Relaxed structures: Pm-3m Ni3Si(110) on Fm-3m Ac(110)

4 cells of Ni3Si(110) on 3 of Ac(110), with [001] along [1-1-2]; the film is strained by +0.2% and +0.2% in the plane and +0.1% along its normal. The learned potential PET-MAD placed the film on the substrate, for up to three pairs of terminations. DFT then relaxed up to 6 Å on each side of the interface, with the rest of the substrate held and the rest of the film rigid, and the same atoms of each slab alone.

The strained slab of Pm-3m Ni3Si(110) alone (60 Ni and 20 Si atoms), relaxed in r2SCAN+rVV10:
80
Lattice="4.0002 5.6572 0 -8.0005 5.6572 0 0 0 24" pbc="T T F"
Ni -0.596 2.713 6.592
Ni -2.559 4.101 6.592
Ni -4.597 5.542 6.592
Ni 1.404 5.542 6.592
Ni -6.559 6.929 6.592
Ni -0.558 6.929 6.592
Ni -2.596 8.37 6.592
Ni -4.559 9.758 6.592
Ni -0.578 0.578 7.726
Si -2.577 1.992 7.658
Ni -4.578 3.406 7.726
Ni 1.423 3.407 7.726
Si -6.577 4.821 7.658
Si -0.577 4.821 7.658
Ni -2.578 6.235 7.726
Si -4.577 7.649 7.658
Ni -0.574 2.697 8.953
Ni -2.581 4.116 8.952
Ni -4.574 5.525 8.953
Ni 1.426 5.525 8.953
Ni -6.581 6.944 8.952
Ni -0.581 6.944 8.952
Ni -2.574 8.354 8.953
Ni -4.581 9.773 8.952
Ni -2.577 1.992 10.141
Ni -6.578 4.82 10.141
Ni -0.577 4.82 10.141
Ni -4.577 7.649 10.141
Si -0.577 0.578 10.157
Si -4.577 3.406 10.157
Si 1.423 3.406 10.157
Si -2.577 6.235 10.157
Ni -0.576 2.698 11.376
Ni -2.579 4.114 11.375
Ni -4.577 5.527 11.376
Ni 1.424 5.527 11.376
Ni -6.579 6.943 11.375
Ni -0.579 6.943 11.375
Ni -2.576 8.355 11.376
Ni -4.579 9.771 11.375
Ni -0.577 0.577 12.591
Si -2.577 1.991 12.591
Ni -4.577 3.406 12.591
Ni 1.423 3.406 12.591
Si -6.578 4.82 12.591
Si -0.577 4.82 12.591
Ni -2.577 6.234 12.591
Si -4.577 7.649 12.591
Ni -0.573 2.695 13.81
Ni -2.581 4.115 13.808
Ni -4.573 5.524 13.81
Ni 1.427 5.524 13.81
Ni -6.581 6.944 13.808
Ni -0.581 6.944 13.808
Ni -2.573 8.352 13.81
Ni -4.581 9.773 13.808
Si -0.575 0.578 15.031
Ni -2.578 1.992 14.979
Si -4.575 3.407 15.031
Si 1.425 3.406 15.031
Ni -6.578 4.821 14.979
Ni -0.578 4.821 14.979
Si -2.575 6.235 15.031
Ni -4.578 7.649 14.979
Ni -0.588 2.706 16.288
Ni -2.572 4.109 16.286
Ni -4.588 5.534 16.288
Ni 1.413 5.534 16.288
Ni -6.572 6.937 16.286
Ni -0.572 6.937 16.286
Ni -2.588 8.363 16.288
Ni -4.572 9.766 16.286
Si -2.579 1.993 17.293
Si -6.58 4.822 17.293
Si -0.579 4.822 17.293
Si -4.58 7.651 17.293
Ni -0.579 0.578 17.388
Ni -4.58 3.407 17.388
Ni 1.421 3.407 17.388
Ni -2.58 6.236 17.388

The strained slab of Pm-3m Ni3Si(110) alone (60 Ni and 20 Si atoms), relaxed in r2SCAN+rVV10:
80
Lattice="4.0002 5.6572 0 -8.0005 5.6572 0 0 0 25.6" pbc="T T F"
Ni -2.668 2.983 6.897
Ni -4.8 4.491 6.914
Ni -0.403 5.625 7.02
Ni -4.397 8.45 7.031
Ni 1.286 2.364 7.958
Si -0.768 3.672 8.018
Ni 3.234 5.119 7.958
Ni -2.72 5.198 7.955
Si -4.772 6.501 8.018
Si 1.316 6.62 8.018
Ni -0.773 7.951 7.955
Si -2.685 9.452 8.018
Ni 1.149 4.527 9.014
Ni -2.846 7.352 9.045
Ni -0.742 1.622 9.095
Ni -6.744 5.865 9.066
Ni -2.767 3.053 9.207
Ni -4.725 4.438 9.246
Ni -0.844 5.936 9.271
Ni -4.852 8.77 9.27
Si 1.222 2.346 10.383
Ni -0.752 3.751 10.395
Si -2.766 5.187 10.411
Si 3.229 5.184 10.383
Ni -4.771 6.595 10.395
Ni 1.247 6.578 10.395
Si -0.779 7.998 10.411
Ni -2.775 9.419 10.394
Ni -0.775 1.644 11.615
Ni -2.781 3.063 11.608
Ni 1.263 4.446 11.569
Ni -4.788 4.482 11.649
Ni -6.79 5.898 11.572
Ni -0.743 5.865 11.643
Ni -2.746 7.281 11.577
Ni -4.749 8.697 11.646
Ni 1.231 2.347 12.836
Si -0.769 3.761 12.836
Ni -2.769 5.176 12.836
Ni 3.231 5.176 12.836
Si -4.769 6.59 12.836
Si 1.231 6.59 12.836
Ni -0.769 8.004 12.836
Si -2.769 9.419 12.836
Ni -2.755 3.044 14.024
Ni -6.755 5.872 14.024
Ni -0.755 5.872 14.024
Ni -4.755 8.701 14.024
Ni -0.751 1.627 14.077
Ni -4.751 4.456 14.077
Ni 1.249 4.456 14.077
Ni -2.751 7.284 14.077
Si 1.224 2.355 15.275
Ni -0.76 3.755 15.252
Si -2.777 5.184 15.275
Si 3.224 5.184 15.275
Ni -4.761 6.584 15.252
Ni 1.24 6.584 15.252
Si -0.777 8.012 15.275
Ni -2.76 9.412 15.252
Ni -2.828 3.095 16.414
Ni -6.828 5.924 16.414
Ni -0.828 5.924 16.414
Ni -4.828 8.753 16.414
Ni -0.81 1.669 16.587
Ni -4.811 4.498 16.587
Ni 1.19 4.498 16.587
Ni -2.811 7.326 16.587
Si -0.726 3.733 17.607
Si -4.726 6.562 17.607
Si 1.274 6.562 17.607
Si -2.726 9.39 17.607
Ni 1.258 2.33 17.708
Ni -2.743 5.159 17.708
Ni 3.258 5.159 17.708
Ni -0.742 7.988 17.708
Ni -2.426 2.812 18.687
Ni -6.426 5.641 18.687
Ni -0.426 5.641 18.687
Ni -4.426 8.469 18.687

The interface (18 Ac, 60 Ni and 20 Si atoms), relaxed in r2SCAN+rVV10:
98
Lattice="4.0002 5.6572 0 -8.0005 5.6572 0 0 0 34.56" pbc="T T F"
Ac -1.999 2.843 6.559
Ac 2.001 2.843 6.559
Ac -1.999 8.5 6.559
Ac -0.009 0.012 8.396
Ac -4.009 5.669 8.396
Ac -0.009 5.669 8.396
Ac -2.004 2.836 10.335
Ac 1.996 2.836 10.335
Ac -2.004 8.493 10.335
Ac -0.065 5.55 12.083
Ac 3.972 5.674 12.077
Ac -3.988 5.888 12.07
Ac -1.941 7.921 14.714
Ac -2.65 3.969 14.943
Ac 0.027 2.239 15.063
Ac -4.757 9.472 15.056
Ac -5.488 5.872 15.365
Ac 0.666 6.044 15.45
Ni -0.038 4.163 17.323
Ni -3.899 7.124 17.277
Ni -2.071 9.782 17.321
Ni -1.918 1.479 17.391
Si 0.005 0.031 17.505
Si -1.969 5.71 17.481
Si -0.057 8.446 17.482
Si -6.038 8.412 17.57
Ni -4.003 4.938 18.425
Ni -2.023 3.559 18.493
Ni 1.994 4.936 18.464
Ni -5.97 6.321 18.531
Ni 0.021 6.354 18.545
Ni -4.031 9.184 18.509
Ni 0.023 2.109 18.594
Ni -1.992 7.763 18.572
Ni -3.991 2.836 19.798
Si -0.005 4.239 19.792
Ni -2.007 5.644 19.798
Si -4.004 7.061 19.78
Si 1.995 7.065 19.819
Ni -5.987 8.48 19.841
Si -1.999 9.891 19.802
Ni -4.002 11.294 19.805
Ni 0.002 2.106 21.02
Ni -1.99 3.527 20.987
Ni -4.006 4.952 20.966
Ni 1.997 4.95 20.98
Ni -6.007 6.354 21.006
Ni -0.006 6.364 21.009
Ni -1.992 7.767 21.008
Ni -3.982 9.182 20.995
Si -3.995 2.828 22.239
Ni -5.991 4.237 22.218
Ni 0.005 4.239 22.212
Si -2.002 5.646 22.242
Ni -3.999 7.061 22.209
Ni 1.999 7.063 22.222
Si -3.999 11.303 22.246
Si -5.996 8.481 22.257
Ni 0.003 2.115 23.444
Ni -1.997 3.529 23.444
Ni -3.998 4.944 23.444
Ni 2.003 4.944 23.444
Ni -5.998 6.358 23.444
Ni 0.003 6.358 23.444
Ni -1.997 7.772 23.444
Ni -3.998 9.187 23.444
Si 0.005 4.238 24.66
Ni -1.997 5.651 24.661
Si -3.996 7.066 24.66
Si 2.005 7.066 24.66
Ni -5.997 8.48 24.661
Ni 0.003 8.48 24.661
Si -1.996 9.895 24.66
Ni -3.997 11.308 24.661
Ni 0.001 2.117 25.851
Ni -1.998 3.531 25.852
Ni -3.999 4.946 25.851
Ni 2.001 4.946 25.851
Ni -5.999 6.36 25.852
Ni 0.002 6.36 25.852
Ni -1.999 7.774 25.851
Ni -3.998 9.188 25.852
Ni 0.003 4.238 27.07
Ni -3.998 7.067 27.07
Ni 2.003 7.067 27.07
Ni -1.997 9.895 27.07
Si -3.994 2.824 27.154
Si -7.994 5.652 27.154
Si -1.994 5.652 27.154
Si -5.994 8.481 27.154
Ni 0.031 2.097 28.207
Ni -2.022 3.549 28.211
Ni -3.969 4.926 28.207
Ni 2.032 4.926 28.207
Ni -6.022 6.378 28.211
Ni -0.022 6.378 28.211
Ni -1.969 7.754 28.207
Ni -4.022 9.206 28.211

The strained slab of Pm-3m Ni3Si(110) alone (60 Ni and 20 Si atoms), relaxed in r2SCAN+rVV10:
80
Lattice="4.0002 5.6572 0 -8.0005 5.6572 0 0 0 24" pbc="T T F"
Ni -2.03 1.456 6.587
Ni -6.031 4.285 6.587
Ni -0.03 4.285 6.587
Ni -4.031 7.113 6.587
Si -0.03 0.042 6.707
Si -4.03 2.871 6.707
Si 1.97 2.871 6.707
Si -2.03 5.699 6.707
Ni -0.024 2.159 7.692
Ni -2.037 3.583 7.691
Ni -4.024 4.987 7.692
Ni 1.976 4.987 7.692
Ni -6.037 6.411 7.691
Ni -0.037 6.411 7.691
Ni -2.024 7.816 7.692
Ni -4.037 9.24 7.691
Ni -0.03 0.042 9.01
Si -2.03 1.456 8.956
Ni -4.03 2.87 9.01
Ni 1.97 2.87 9.01
Si -6.03 4.285 8.956
Si -0.03 4.285 8.956
Ni -2.03 5.699 9.01
Si -4.03 7.114 8.956
Ni -0.034 2.166 10.177
Ni -2.026 3.574 10.176
Ni -4.034 4.995 10.177
Ni 1.966 4.995 10.177
Ni -6.026 6.403 10.176
Ni -0.026 6.403 10.176
Ni -2.034 7.823 10.177
Ni -4.026 9.232 10.176
Si -0.03 0.042 11.425
Ni -2.03 1.456 11.395
Si -4.03 2.87 11.425
Si 1.97 2.87 11.425
Ni -6.031 4.284 11.395
Ni -0.03 4.284 11.395
Si -2.03 5.699 11.425
Ni -4.031 7.113 11.395
Ni -0.03 2.163 12.621
Ni -2.03 3.577 12.621
Ni -4.031 4.991 12.621
Ni 1.97 4.991 12.621
Ni -6.031 6.406 12.621
Ni -0.03 6.406 12.621
Ni -2.03 7.82 12.621
Ni -4.031 9.234 12.621
Ni -0.03 0.042 13.838
Si -2.029 1.457 13.837
Ni -4.03 2.87 13.838
Ni 1.97 2.87 13.838
Si -6.029 4.286 13.837
Si -0.029 4.286 13.837
Ni -2.03 5.699 13.838
Si -4.029 7.114 13.837
Ni -0.032 2.165 15.028
Ni -2.032 3.579 15.03
Ni -4.033 4.994 15.028
Ni 1.968 4.994 15.028
Ni -6.032 6.408 15.03
Ni -0.031 6.408 15.03
Ni -2.032 7.822 15.028
Ni -4.032 9.236 15.03
Ni -2.03 1.457 16.248
Ni -6.031 4.286 16.248
Ni -0.03 4.286 16.248
Ni -4.031 7.114 16.248
Si -0.027 0.043 16.332
Si -4.027 2.872 16.332
Si 1.974 2.872 16.332
Si -2.027 5.7 16.332
Ni -0.002 2.145 17.385
Ni -2.055 3.597 17.389
Ni -4.002 4.973 17.385
Ni 1.998 4.973 17.385
Ni -6.055 6.425 17.389
Ni -0.055 6.425 17.389
Ni -2.002 7.802 17.385
Ni -4.055 9.254 17.389
